Relaxed point defects in SiC2N4 (Pn-3m)

Each is one defect in a periodic cell, named by the atoms that it adds and removes. Nearby atoms may have rearranged, and its site needn't be the most stable one. Unless it was free, the lattice is the bulk crystal's, which may come from another functional.

One interstitial O atom (C16N32OSi8), loosely relaxed in r2SCAN:
57
Lattice="6.6413 -6.6413 -6.6413 6.6413 6.6413 -6.6413 6.6413 -6.6413 6.6413" pbc="T T T"
C 13.438 -3.133 -10.106
C 9.965 0.116 -9.944
N 12.784 -2.37 -9.437
N 10.82 -0.44 -9.297
Si 11.72 -1.556 -8.428
N 10.632 -2.652 -7.733
C 9.916 -3.464 -7.212
N 12.563 -0.798 -7.195
N 9.012 -4.213 -6.812
C 13.275 -6.612 -6.662
C 13.291 -0.109 -6.521
C 19.505 -6.598 -6.391
N 7.376 0.84 -6.083
N 9.413 2.689 -6.062
N 13.925 -5.863 -5.977
N 15.928 -4.002 -5.877
O 9.356 -5.198 -5.83
N 6.699 -5.927 -5.497
Si 8.392 1.755 -5.11
Si 14.878 -4.939 -4.955
Si 8.128 -5.431 -4.748
N 9.309 0.74 -4.135
N 7.463 2.763 -4.136
N 13.888 -3.933 -4.044
N 15.749 -5.96 -3.935
N 7.844 -4.005 -3.898
N 8.707 -6.654 -3.743
C 3.494 -0.044 -3.398
C 9.928 0 -3.413
C 7.049 -3.33 -3.277
C 13.27 -3.223 -3.292
C 9.588 -7.112 -3.046
N 4.31 -0.785 -2.904
N 12.597 -9.24 -2.675
N 10.541 -0.751 -2.696
N 6.323 -2.609 -2.644
N 12.67 -2.498 -2.538
N 10.408 -7.611 -2.321
Si 5.183 -1.708 -1.801
Si 11.522 -1.637 -1.661
Si 11.678 -8.402 -1.545
N 4.151 -2.765 -1.003
N 12.628 -7.254 -0.771
N 10.572 -2.692 -0.763
N 5.97 -0.713 -0.7
N 12.34 -0.588 -0.629
N 11.045 -9.475 -0.407
C 3.461 -3.351 -0.205
C 13.326 -6.542 -0.094
C 9.92 -3.405 -0.041
C 10.153 -10.053 0.17
N 9.268 -4.131 0.666
N 7.365 -6.091 0.83
Si 8.335 -5.048 1.721
N 7.372 -4.032 2.643
N 9.335 -5.941 2.736
C 6.667 -3.327 3.319

One interstitial O atom (C16N32OSi8, charge +2), loosely relaxed in r2SCAN:
57
Lattice="6.6413 -6.6413 -6.6413 6.6413 6.6413 -6.6413 6.6413 -6.6413 6.6413" pbc="T T T"
N 12.578 -2.531 -9.372
N 10.717 -0.479 -9.44
Si 11.599 -1.523 -8.445
N 10.505 -2.472 -7.559
N 12.541 -0.631 -7.369
C 9.799 -3.168 -6.889
C 9.993 3.158 -6.76
C 16.314 -3.228 -6.684
C 6.606 -0.072 -6.546
C 6.901 -6.797 -6.392
N 9.024 -3.857 -6.247
N 15.565 -3.878 -6.006
N 9.297 2.511 -6.016
N 13.741 -5.965 -5.949
N 7.334 0.565 -5.836
N 7.706 -6.274 -5.631
Si 8.484 -4.902 -5.09
Si 14.695 -4.939 -5.014
Si 8.329 1.632 -4.955
O 11.23 -5.155 -4.863
N 10.099 -5.595 -4.392
N 15.747 -5.852 -4.076
N 7.333 2.675 -4.082
N 13.661 -4.063 -4.004
N 9.273 0.717 -3.898
N 7.742 -4.251 -3.748
C 10.336 -6.513 -3.453
C 16.543 -6.494 -3.431
C 6.633 3.386 -3.402
C 13.118 -3.273 -3.262
C 6.913 -3.512 -3.234
C 10.015 0.15 -3.133
N 4.102 -0.915 -2.856
N 10.712 -7.282 -2.659
N 6.106 -2.807 -2.7
N 12.477 -9.352 -2.585
N 12.562 -2.503 -2.522
N 10.765 -0.396 -2.354
Si 5.026 -1.844 -1.798
Si 11.607 -8.402 -1.543
Si 11.652 -1.524 -1.477
N 4.046 -2.844 -0.874
N 5.954 -0.845 -0.793
N 10.396 -9.19 -0.743
N 12.507 -7.363 -0.62
N 10.644 -2.483 -0.538
N 12.756 -0.704 -0.468
C 6.527 -0.083 -0.057
C 6.607 -6.601 -0.014
C 9.954 -3.23 0.116
N 7.314 -5.933 0.701
N 9.258 -3.974 0.763
Si 8.309 -5.006 1.697
N 9.272 -6.016 2.642
N 7.323 -4.078 2.73
C 10.005 -6.783 3.22
C 6.587 -3.397 3.389

One interstitial O atom (C16N32OSi8, charge -1, atomic moments summing to 0.8 μB), loosely relaxed in r2SCAN:
57
Lattice="6.6413 -6.6413 -6.6413 6.6413 6.6413 -6.6413 6.6413 -6.6413 6.6413" pbc="T T T"
C 13.246 -0.066 -13.188
C 13.201 -3.197 -10.042
N 12.463 -2.499 -9.39
N 10.389 -0.696 -9.266
Si 11.458 -1.631 -8.353
N 10.604 -2.696 -7.388
N 12.374 -0.6 -7.383
C 13.215 -6.369 -6.751
C 9.887 -3.379 -6.686
C 13.153 -0.013 -6.672
C 6.727 0.069 -6.704
N 14 -5.598 -6.25
N 9.168 -4.06 -6.006
N 7.376 0.812 -5.996
N 9.362 2.705 -5.876
N 7.205 -5.953 -5.829
N 16.173 -3.993 -5.788
Si 14.918 -4.845 -5.056
Si 8.3 1.76 -4.974
Si 8.355 -5.081 -4.901
N 13.986 -3.764 -4.165
O 11.523 -6.04 -4.08
N 7.287 2.753 -4.069
N 9.268 -6.1 -3.996
N 15.574 -6.012 -4.021
N 7.401 -4.043 -3.923
N 9.181 0.768 -3.929
C 10.453 -6.509 -3.565
C 13.205 -3.174 -3.462
C 16.32 -6.663 -3.329
C 6.825 -3.295 -3.182
C 9.895 0.119 -3.204
N 12.434 -2.539 -2.782
N 4.102 -0.866 -2.799
N 12.71 -9.287 -2.66
N 10.568 -7.416 -2.599
N 10.6 -0.514 -2.456
N 6.276 -2.526 -2.415
Si 11.694 -8.266 -1.735
Si 11.579 -1.633 -1.652
Si 5.083 -1.626 -1.649
N 12.739 -7.31 -0.77
N 10.865 -9.296 -0.651
N 10.588 -2.652 -0.747
N 4.126 -2.645 -0.711
N 5.79 -0.461 -0.663
N 12.639 -0.835 -0.622
C 9.958 -3.436 -0.082
C 3.417 -3.283 0.029
C 10.176 -9.954 0.081
N 9.333 -4.231 0.578
N 7.27 -6.059 0.694
Si 8.309 -5.093 1.601
N 7.418 -4.03 2.534
N 9.231 -6.092 2.603
C 9.99 -6.788 3.231
C 6.733 -3.337 3.259

One interstitial O atom (C16N32OSi8, charge +1, atomic moments summing to 0.8 μB), loosely relaxed in r2SCAN:
57
Lattice="6.6413 -6.6413 -6.6413 6.6413 6.6413 -6.6413 6.6413 -6.6413 6.6413" pbc="T T T"
N 10.752 -0.567 -9.369
N 12.564 -2.65 -9.253
Si 11.607 -1.598 -8.353
N 10.487 -2.515 -7.452
N 12.568 -0.711 -7.293
C 16.396 -3.181 -6.757
C 9.683 -3.141 -6.825
C 9.98 3.217 -6.663
C 13.267 -0.021 -6.591
C 6.791 -6.787 -6.456
N 8.811 -3.747 -6.216
N 13.941 -5.928 -5.996
N 15.797 -3.913 -6.023
N 7.321 0.629 -5.916
N 9.287 2.543 -5.94
N 7.571 -6.219 -5.704
O 11.082 -5.086 -5.067
Si 8.335 -4.871 -5.093
Si 14.878 -4.933 -5.018
Si 8.309 1.61 -4.94
N 9.989 -5.539 -4.496
N 15.925 -5.865 -4.095
N 13.905 -3.986 -4.025
N 9.251 0.605 -3.973
N 7.332 2.606 -4
N 7.63 -4.265 -3.712
C 10.312 -6.436 -3.571
C 16.649 -6.543 -3.407
C 3.38 -0.133 -3.357
C 13.232 -9.994 -3.28
C 13.242 -3.29 -3.294
C 6.626 3.299 -3.307
C 6.847 -3.507 -3.153
C 9.986 0.027 -3.209
N 10.722 -7.203 -2.795
N 4.127 -0.907 -2.803
N 12.481 -9.279 -2.643
N 6.096 -2.787 -2.562
N 12.572 -2.602 -2.561
N 10.723 -0.542 -2.437
Si 5.034 -1.781 -1.685
Si 11.592 -8.309 -1.64
Si 11.64 -1.636 -1.544
N 10.332 -9.062 -0.873
N 12.472 -7.265 -0.703
N 4.029 -2.746 -0.743
N 5.931 -0.746 -0.706
N 10.644 -2.606 -0.595
N 12.676 -0.741 -0.526
C 13.226 -6.637 0.016
C 6.619 -0.015 -0.033
C 9.958 -3.317 0.098
N 7.325 -5.978 0.758
N 9.268 -4.031 0.785
Si 8.311 -5.034 1.741
N 9.279 -6.009 2.718
N 7.327 -4.062 2.735

One interstitial S atom (C16N32SSi8, charge -2), loosely relaxed in r2SCAN:
57
Lattice="6.6413 -6.6413 -6.6413 6.6413 6.6413 -6.6413 6.6413 -6.6413 6.6413" pbc="T T T"
N 12.551 -2.561 -9.338
N 10.593 -0.614 -9.35
Si 11.527 -1.584 -8.388
N 10.571 -2.585 -7.416
N 12.528 -0.639 -7.384
C 9.937 -3.321 -6.701
C 16.366 -3.342 -6.604
C 13.237 0.003 -6.65
C 19.677 -6.51 -6.534
N 14.619 -6.352 -6.349
N 9.247 -4.04 -6.019
N 15.571 -3.96 -5.969
N 7.304 0.719 -6.011
N 9.264 2.654 -5.951
N 7.232 -5.883 -5.932
Si 8.3 -4.977 -4.994
Si 14.499 -4.979 -4.96
Si 8.285 1.657 -5.007
S 12.445 -4.992 -4.947
N 9.251 0.646 -4.064
N 9.195 -6.024 -4.033
N 15.592 -5.987 -3.961
N 7.402 -3.947 -3.998
N 7.311 2.611 -4.006
N 14.617 -3.601 -3.577
C 6.503 -3.38 -3.421
C 9.955 -0.075 -3.388
C 13.224 -9.97 -3.301
C 9.898 -6.695 -3.314
C 16.395 -6.613 -3.343
C 3.329 0.06 -3.253
C 6.609 3.344 -3.346
C 13.796 -2.976 -2.972
N 5.591 -2.82 -2.858
N 10.661 -0.81 -2.746
N 12.507 -9.339 -2.565
N 10.539 -7.4 -2.574
N 4.045 -0.574 -2.52
N 13.005 -2.291 -2.311
Si 5.052 -1.684 -1.698
Si 11.493 -8.384 -1.584
Si 11.668 -1.627 -1.632
N 6.365 -0.996 -0.999
N 10.672 -2.748 -0.813
N 10.555 -9.346 -0.616
N 12.503 -7.39 -0.637
N 4.051 -2.528 -0.602
N 12.164 -0.47 -0.475
C 7.158 -0.325 -0.326
C 9.957 -3.375 -0.072
C 13.224 -6.656 -0.008
C 3.334 -3.263 0.028
N 7.304 -5.988 0.727
N 9.247 -4.036 0.654
Si 8.28 -4.977 1.666
N 7.302 -3.97 2.606
N 9.257 -5.915 2.669

One interstitial S atom (C16N32SSi8), loosely relaxed in r2SCAN:
57
Lattice="6.6413 -6.6413 -6.6413 6.6413 6.6413 -6.6413 6.6413 -6.6413 6.6413" pbc="T T T"
N 12.363 -2.807 -9.157
N 10.399 -0.85 -9.187
Si 11.483 -1.712 -8.22
N 12.525 -0.646 -7.432
N 10.607 -2.576 -7.06
C 16.629 -3.468 -6.683
C 13.023 -6.526 -6.593
C 6.617 -0.098 -6.604
C 9.854 3.309 -6.584
C 9.987 -3.191 -6.231
N 7.514 -5.58 -6.129
N 15.903 -4.148 -5.998
N 13.74 -5.869 -5.878
N 7.289 0.592 -5.876
N 9.126 2.673 -5.859
N 9.393 -3.779 -5.349
Si 14.867 -4.996 -4.97
Si 8.217 1.614 -4.902
Si 8.288 -4.894 -4.738
N 15.757 -6.068 -4.018
N 14.052 -3.904 -3.968
N 9.243 0.687 -3.944
N 7.199 2.51 -3.895
N 9.059 -6.088 -3.847
N 7.078 -4.184 -3.822
C 9.869 -6.764 -3.251
C 16.409 -6.77 -3.282
C 10.04 0.05 -3.294
C 6.491 -3.327 -3.198
C 13.532 -3.098 -3.235
C 6.467 3.181 -3.208
N 12.679 -9.349 -2.678
N 10.654 -7.46 -2.657
N 3.734 -0.813 -2.666
N 10.841 -0.593 -2.66
N 5.9 -2.481 -2.576
N 13.046 -2.267 -2.497
Si 11.665 -8.425 -1.694
Si 4.8 -1.621 -1.628
Si 11.822 -1.486 -1.608
N 10.901 -2.657 -0.812
S 1.961 0.292 -0.772
N 10.719 -9.444 -0.736
N 12.587 -7.431 -0.692
N 3.95 -2.71 -0.67
N 5.636 -0.517 -0.665
N 12.44 -0.428 -0.412
C 6.612 -6.567 -0.152
C 0.243 0.136 -0.195
C 10.117 -3.284 -0.143
N 7.343 -5.829 0.463
N 9.332 -3.933 0.507
Si 8.381 -4.945 1.456
N 9.391 -6.021 2.293
N 7.468 -4.016 2.522
C 9.889 -6.721 3.139
C 6.749 -3.365 3.242

One interstitial S atom (C16N32SSi8, charge +2), loosely relaxed in r2SCAN:
57
Lattice="6.6413 -6.6413 -6.6413 6.6413 6.6413 -6.6413 6.6413 -6.6413 6.6413" pbc="T T T"
C 13.361 -3.215 -9.972
N 10.545 -0.703 -9.413
N 12.667 -2.5 -9.276
Si 11.65 -1.479 -8.456
N 10.658 -2.573 -7.431
N 12.422 -0.461 -7.401
C 10.207 -3.379 -6.714
C 6.697 -6.623 -6.577
C 6.611 0.043 -6.558
C 16.452 -3.336 -6.519
N 13.618 -5.77 -6.064
N 9.327 2.676 -5.97
N 7.475 -5.965 -5.895
N 9.804 -4.317 -5.94
N 15.648 -3.942 -5.866
N 7.334 0.78 -5.948
S 11.048 -5.373 -5.227
Si 8.387 -4.958 -5.007
Si 14.716 -5.034 -4.991
Si 8.364 1.712 -4.984
N 15.694 -6.221 -4.297
N 9.701 -5.841 -4.133
N 7.718 -3.778 -4.101
N 9.303 0.695 -4.033
N 7.426 2.727 -4.002
N 13.849 -4.229 -3.797
C 16.441 -6.761 -3.524
C 6.797 -3.247 -3.485
C 13.222 -9.938 -3.254
C 10.001 0.043 -3.298
C 10.051 -6.65 -3.208
C 13.242 -3.398 -3.159
N 5.917 -2.714 -2.892
N 4.043 -0.717 -2.666
N 12.508 -9.243 -2.559
N 10.701 -0.619 -2.57
N 12.636 -2.592 -2.499
N 10.527 -7.379 -2.428
Si 5.041 -1.733 -1.792
Si 11.606 -1.627 -1.586
Si 11.621 -8.404 -1.436
N 6.216 -0.837 -0.959
N 4.19 -2.733 -0.759
N 10.635 -2.556 -0.586
N 12.584 -0.626 -0.589
N 10.613 -9.354 -0.532
N 12.514 -7.338 -0.534
C 6.626 -0.004 -0.196
C 6.531 -6.506 -0.013
C 3.431 -3.352 -0.049
C 9.936 -3.28 0.082
N 7.26 -5.904 0.725
N 9.239 -4.007 0.746
Si 8.257 -4.961 1.715
N 9.184 -5.969 2.692
N 7.291 -3.971 2.695
C 9.938 -6.667 3.322

One interstitial S atom (C16N32SSi8, charge -1, atomic moments summing to 0.7 μB), loosely relaxed in r2SCAN:
57
Lattice="6.6413 -6.6413 -6.6413 6.6413 6.6413 -6.6413 6.6413 -6.6413 6.6413" pbc="T T T"
N 12.428 -2.707 -9.264
N 10.505 -0.729 -9.227
Si 11.482 -1.72 -8.277
N 10.533 -2.671 -7.275
N 12.494 -0.746 -7.338
C 6.743 -6.534 -6.662
C 13.253 -0.064 -6.694
C 9.893 3.338 -6.728
C 16.583 -3.388 -6.644
C 13.01 -6.46 -6.491
C 9.869 -3.308 -6.485
N 7.301 0.667 -5.99
N 9.14 2.713 -6.023
N 15.83 -4.021 -5.946
N 13.728 -5.784 -5.796
N 9.215 -3.924 -5.686
N 6.971 -5.718 -5.636
Si 8.236 1.694 -5.029
Si 14.839 -4.888 -4.891
Si 8.232 -5.013 -4.808
N 9.253 0.789 -4.053
N 7.213 2.638 -4.075
N 9.282 -6.102 -4.021
N 15.774 -5.948 -3.97
N 14.026 -3.822 -3.884
N 7.562 -4.07 -3.549
C 10.01 -6.809 -3.379
C 6.504 3.293 -3.351
C 16.47 -6.654 -3.283
C 9.974 0.113 -3.349
C 13.388 -3.067 -3.18
C 6.898 -3.259 -2.961
N 10.756 -7.541 -2.76
N 4.144 -0.809 -2.838
N 10.696 -0.564 -2.668
N 12.708 -9.467 -2.572
N 12.786 -2.301 -2.475
N 6.295 -2.429 -2.313
Si 11.677 -8.458 -1.699
Si 5.002 -1.606 -1.621
Si 11.659 -1.411 -1.534
N 4.01 -2.708 -0.813
N 10.634 -2.584 -0.826
S 1.656 -0.115 -0.824
N 10.68 -9.388 -0.71
N 12.608 -7.432 -0.733
N 5.604 -0.468 -0.524
N 12.24 -0.401 -0.364
C 9.938 -3.28 -0.139
C 13.275 -6.703 -0.041
N 9.216 -3.997 0.523
N 7.369 -6.024 0.593
Si 8.386 -5.048 1.527
N 9.489 -6.027 2.348
N 7.457 -4.164 2.621
C 10.118 -6.727 3.104
C 6.759 -3.493 3.34

One interstitial S atom (C16N32SSi8, charge +1, atomic moments summing to 0.6 μB), loosely relaxed in r2SCAN:
57
Lattice="6.6413 -6.6413 -6.6413 6.6413 6.6413 -6.6413 6.6413 -6.6413 6.6413" pbc="T T T"
N 12.341 -2.744 -9.213
N 10.41 -0.77 -9.173
Si 11.469 -1.683 -8.234
N 12.512 -0.668 -7.392
N 10.573 -2.594 -7.106
C 6.817 -6.546 -6.722
C 13.254 0.004 -6.718
C 16.56 -3.396 -6.574
C 6.65 -0.047 -6.623
N 7.875 -5.945 -6.269
C 9.918 -3.162 -6.28
N 7.327 0.699 -5.957
N 9.153 2.761 -5.985
N 13.802 -5.935 -5.908
N 15.8 -4.033 -5.885
N 9.254 -3.707 -5.413
Si 8.213 1.758 -4.999
Si 14.785 -4.975 -4.926
Si 8.349 -4.958 -4.783
N 6.907 -4.448 -4.109
N 7.192 2.715 -4.06
N 13.795 -3.948 -3.993
N 9.259 0.872 -4.001
N 15.709 -5.945 -3.904
N 9.206 -6.01 -3.827
C 3.546 -0.017 -3.546
C 6.38 -3.65 -3.347
C 13.213 -3.183 -3.271
C 9.957 0.218 -3.275
C 6.454 3.31 -3.311
C 9.96 -6.736 -3.207
C 16.387 -6.675 -3.221
N 4.297 -0.62 -2.81
N 12.638 -9.417 -2.572
N 10.689 -7.465 -2.594
N 5.809 -2.912 -2.597
N 12.63 -2.403 -2.541
N 10.674 -0.421 -2.534
Si 5.009 -1.699 -1.721
Si 11.663 -8.443 -1.597
Si 11.55 -1.513 -1.638
N 3.83 -2.426 -0.754
N 6.138 -0.885 -0.774
S 2.5 0.397 -0.747
N 10.689 -9.408 -0.619
N 12.624 -7.441 -0.648
N 10.644 -2.407 -0.57
N 12.579 -0.489 -0.581
C 3.189 -3.177 -0.048
C 9.928 -3.186 0.023
C 6.642 -0.081 -0.02
N 7.361 -5.956 0.58
N 9.211 -3.94 0.62
Si 8.341 -5.029 1.582
N 9.456 -6.03 2.374
N 7.419 -4.17 2.701
C 6.705 -3.462 3.373

One interstitial Co atom (C16CoN32Si8, charge +3, atomic moments summing to 2.1 μB), loosely relaxed in r2SCAN:
57
Lattice="6.6413 -6.6413 -6.6413 6.6413 6.6413 -6.6413 6.6413 -6.6413 6.6413" pbc="T T T"
C 13.179 -3.298 -9.877
N 10.519 -0.665 -9.381
N 12.461 -2.621 -9.183
Si 11.51 -1.527 -8.32
N 12.511 -0.46 -7.479
N 10.539 -2.353 -7.206
C 16.474 -3.407 -6.8
C 12.823 -6.535 -6.692
C 9.607 3.46 -6.645
C 6.601 -0.134 -6.473
C 9.868 -2.99 -6.44
N 8.031 -6.088 -6.183
N 15.736 -4.11 -6.154
N 13.668 -5.929 -6.118
N 9.044 2.648 -5.987
N 7.246 0.578 -5.746
N 9.178 -3.601 -5.643
Si 14.78 -5.039 -5.134
Si 8.469 -4.924 -4.905
Si 8.198 1.636 -4.864
N 9.754 -6.053 -4.423
N 15.675 -6.129 -4.238
N 13.84 -4.047 -4.152
N 9.338 0.815 -3.947
N 7.26 2.653 -3.919
N 7.326 -4.36 -3.75
C 10.29 -6.661 -3.472
C 16.422 -6.709 -3.479
C 13.282 -3.293 -3.389
C 10.065 0.14 -3.261
C 6.628 -3.626 -3.061
N 4.063 -1.029 -3.056
N 12.66 -9.355 -2.622
N 10.847 -7.31 -2.649
N 12.726 -2.542 -2.621
N 10.81 -0.516 -2.573
N 5.931 -2.934 -2.329
Si 4.797 -1.777 -1.745
Si 11.775 -1.533 -1.666
Si 11.696 -8.407 -1.62
N 10.555 -9.348 -0.826
N 12.871 -0.545 -0.761
N 10.885 -2.437 -0.565
N 3.506 -2.237 -0.62
N 5.222 -0.494 -0.586
N 12.593 -7.506 -0.541
C 6.619 -6.435 -0.167
C 0.431 0.023 -0.149
C 10.146 -3.17 0.053
Co 3.304 -0.339 0.312
N 7.365 -5.73 0.473
N 9.418 -3.891 0.689
Si 8.407 -4.946 1.537
N 9.343 -6.078 2.375
N 7.498 -4.038 2.639
C 10.017 -6.857 2.995
C 6.756 -3.375 3.322

One interstitial Co atom (C16CoN32Si8, charge +1, atomic moments summing to 2 μB), loosely relaxed in r2SCAN:
57
Lattice="6.6413 -6.6413 -6.6413 6.6413 6.6413 -6.6413 6.6413 -6.6413 6.6413" pbc="T T T"
N 12.561 -2.564 -9.378
N 10.582 -0.613 -9.332
Si 11.617 -1.565 -8.418
N 10.652 -2.613 -7.446
N 12.553 -0.621 -7.399
C 10.037 3.109 -6.852
C 10.129 -3.44 -6.769
C 16.444 -3.374 -6.567
C 6.626 -0.073 -6.578
C 6.638 -6.485 -6.465
C 12.805 -6.538 -6.501
Co 10.775 -6.141 -6.099
N 9.651 -4.363 -6.093
N 9.311 2.551 -6.07
N 13.792 -6.033 -6
N 15.647 -4.01 -5.925
N 7.345 0.633 -5.918
N 7.251 -5.739 -5.723
Si 14.681 -4.998 -4.963
Si 8.327 1.665 -5.018
Si 8.505 -4.956 -4.929
N 9.628 -6.139 -4.333
N 7.371 2.736 -4.128
N 15.634 -5.977 -3.981
N 13.596 -4.091 -4.042
N 9.288 0.752 -3.983
N 7.894 -3.844 -3.807
C 10.103 -6.814 -3.407
C 6.645 3.399 -3.429
C 16.433 -6.614 -3.34
C 13.108 -3.299 -3.263
C 9.986 0.107 -3.237
C 7.128 -3.172 -3.14
N 4.137 -1.007 -2.98
N 10.623 -7.492 -2.578
N 12.553 -9.423 -2.52
N 12.604 -2.516 -2.494
N 10.683 -0.531 -2.485
N 6.433 -2.468 -2.442
Si 5.016 -1.784 -1.775
Si 11.609 -8.449 -1.535
Si 11.639 -1.526 -1.521
N 4.127 -2.995 -1.019
N 10.593 -9.368 -0.569
N 12.542 -7.427 -0.592
N 10.681 -2.49 -0.531
N 5.328 -0.568 -0.529
N 12.649 -0.567 -0.547
C 6.634 -6.606 -0.044
C 9.984 -3.238 0.112
N 7.353 -5.943 0.661
N 9.283 -3.978 0.76
Si 8.329 -5.018 1.676
N 9.319 -6.062 2.564
N 7.368 -4.14 2.752
C 10.044 -6.844 3.123
C 6.64 -3.458 3.43

One interstitial Co atom (C16CoN32Si8, charge -1), loosely relaxed in r2SCAN:
57
Lattice="6.6413 -6.6413 -6.6413 6.6413 6.6413 -6.6413 6.6413 -6.6413 6.6413" pbc="T T T"
N 10.743 -0.514 -9.394
N 12.54 -2.602 -9.342
Si 11.614 -1.549 -8.398
N 10.561 -2.457 -7.438
N 12.632 -0.636 -7.405
C 16.417 -3.311 -6.79
C 9.922 3.084 -6.845
C 9.812 -3.082 -6.723
C 6.601 -6.459 -6.511
C 12.711 -6.54 -6.154
N 15.671 -3.959 -6.093
N 9.207 2.506 -6.062
N 13.867 -6.023 -6.035
N 9.02 -3.673 -6.025
N 7.242 0.575 -5.911
N 7.197 -5.718 -5.764
Co 10.976 -6.675 -5.611
Si 14.76 -4.981 -5.09
Si 8.435 -4.862 -4.954
Si 8.238 1.595 -5.021
N 9.697 -5.883 -4.504
N 15.85 -5.862 -4.102
N 7.301 2.668 -4.112
N 13.862 -3.964 -4.04
N 9.224 0.679 -3.998
C 10.442 -6.773 -3.867
N 7.703 -4.057 -3.645
C 16.604 -6.514 -3.428
C 3.476 -0.147 -3.363
C 6.603 3.354 -3.403
C 13.242 -3.24 -3.304
C 9.933 0.041 -3.256
C 7.007 -3.295 -3.01
N 4.224 -0.888 -2.767
N 12.555 -9.335 -2.692
N 10.566 -7.266 -2.7
N 12.635 -2.5 -2.556
N 10.645 -0.594 -2.516
N 6.373 -2.528 -2.317
Si 11.51 -8.307 -1.8
Si 5.038 -1.784 -1.563
Si 11.659 -1.556 -1.562
N 3.983 -3.016 -1.03
N 10.514 -9.304 -0.852
N 12.507 -7.413 -0.73
N 10.71 -2.539 -0.567
N 12.62 -0.551 -0.604
N 5.447 -0.803 -0.256
C 13.193 -6.734 -0.012
C 6.722 -6.643 -0.041
C 10.036 -3.291 0.097
N 7.453 -6.013 0.686
N 9.372 -4.041 0.772
Si 8.401 -5.057 1.711
N 9.384 -6.053 2.658
N 7.406 -4.131 2.702
C 6.655 -3.401 3.317

One interstitial Co atom (C16CoN32Si8, charge -3), loosely relaxed in r2SCAN:
57
Lattice="6.6413 -6.6413 -6.6413 6.6413 6.6413 -6.6413 6.6413 -6.6413 6.6413" pbc="T T T"
C 10.083 0.04 -10.062
C 13.352 -3.301 -9.888
N 10.801 -0.681 -9.392
N 12.615 -2.713 -9.134
Si 11.621 -1.636 -8.287
N 10.558 -2.475 -7.304
N 12.604 -0.642 -7.329
C 10.003 3.191 -6.807
C 16.467 -3.312 -6.741
C 9.822 -3.146 -6.602
C 6.548 0.003 -6.531
C 12.781 -6.676 -6.087
N 15.773 -4.046 -6.074
N 14.03 -6.224 -6.035
N 7.197 -5.729 -6.049
N 9.298 2.584 -6.022
N 9.049 -3.749 -5.908
N 7.243 0.76 -5.876
Co 11.144 -6.657 -5.471
Si 14.862 -5.146 -5.128
Si 8.365 -5.044 -4.963
Si 8.317 1.698 -4.998
N 9.382 -6.208 -4.426
N 16.05 -5.873 -4.094
N 13.973 -4.112 -4.057
N 9.281 0.697 -4.025
N 7.447 2.747 -3.997
C 10.549 -6.633 -3.827
N 7.431 -4.168 -3.799
C 13.279 -3.414 -3.372
C 13.257 -9.88 -3.254
C 9.962 -0.031 -3.345
C 6.809 -3.326 -3.183
N 3.987 -0.927 -2.851
N 12.603 -2.687 -2.663
N 10.649 -0.768 -2.68
N 10.611 -7.084 -2.578
N 12.57 -9.211 -2.534
N 6.218 -2.485 -2.535
Si 11.481 -8.15 -1.699
Si 11.674 -1.693 -1.695
Si 5.028 -1.609 -1.637
N 4.054 -2.903 -0.983
N 10.507 -9.215 -0.774
N 12.642 -0.664 -0.799
N 10.719 -2.622 -0.652
N 5.526 -0.444 -0.609
N 12.495 -7.396 -0.509
C 13.253 -13.165 -0.091
C 6.641 -6.561 0.001
C 9.997 -3.286 0.051
N 7.304 -5.831 0.697
N 9.295 -3.947 0.776
Si 8.289 -4.917 1.731
N 9.235 -5.943 2.661
N 7.329 -3.947 2.696
C 9.94 -6.75 3.241

One interstitial Co atom (C16CoN32Si8, charge -2, atomic moments summing to 0.9 μB), loosely relaxed in r2SCAN:
57
Lattice="6.6413 -6.6413 -6.6413 6.6413 6.6413 -6.6413 6.6413 -6.6413 6.6413" pbc="T T T"
N 10.743 -0.567 -9.35
N 12.567 -2.616 -9.297
Si 11.615 -1.591 -8.348
N 10.586 -2.508 -7.395
N 12.623 -0.664 -7.358
C 9.947 3.158 -6.82
C 16.479 -3.312 -6.74
C 9.839 -3.152 -6.685
C 12.786 -6.592 -6.09
N 13.998 -6.113 -6.085
N 15.746 -3.963 -6.033
N 9.063 -3.755 -5.991
N 9.238 2.547 -6.048
N 7.165 -5.701 -5.891
N 7.274 0.618 -5.894
Co 11.102 -6.66 -5.489
Si 14.811 -5.047 -5.107
Si 8.405 -4.964 -4.95
Si 8.278 1.636 -5.018
N 9.514 -6.083 -4.471
N 15.923 -5.834 -4.056
N 13.856 -4.049 -4.08
N 7.334 2.67 -4.072
N 9.26 0.703 -4.006
C 10.513 -6.709 -3.802
N 7.6 -4.069 -3.73
C 16.638 -6.53 -3.388
C 3.388 -0.119 -3.38
C 6.635 3.348 -3.359
C 13.228 -3.331 -3.35
C 9.956 0.024 -3.29
C 6.915 -3.302 -3.092
N 4.106 -0.912 -2.826
N 12.516 -9.247 -2.701
N 10.521 -7.173 -2.584
N 12.609 -2.592 -2.607
N 10.66 -0.652 -2.58
N 6.279 -2.53 -2.407
Si 11.494 -8.232 -1.759
Si 5.036 -1.676 -1.594
Si 11.668 -1.617 -1.623
N 4.001 -2.915 -0.983
N 10.571 -9.301 -0.804
N 12.549 -7.438 -0.655
N 12.645 -0.631 -0.676
N 10.705 -2.578 -0.62
N 5.474 -0.589 -0.437
C 13.24 -13.133 0.04
C 13.226 -6.723 0.031
C 6.69 -6.628 -0.012
C 10.01 -3.294 0.06
N 7.393 -5.955 0.702
N 9.329 -4.008 0.755
Si 8.345 -4.991 1.715
N 9.309 -5.975 2.678
N 7.353 -4.038 2.672
C 6.608 -3.309 3.3
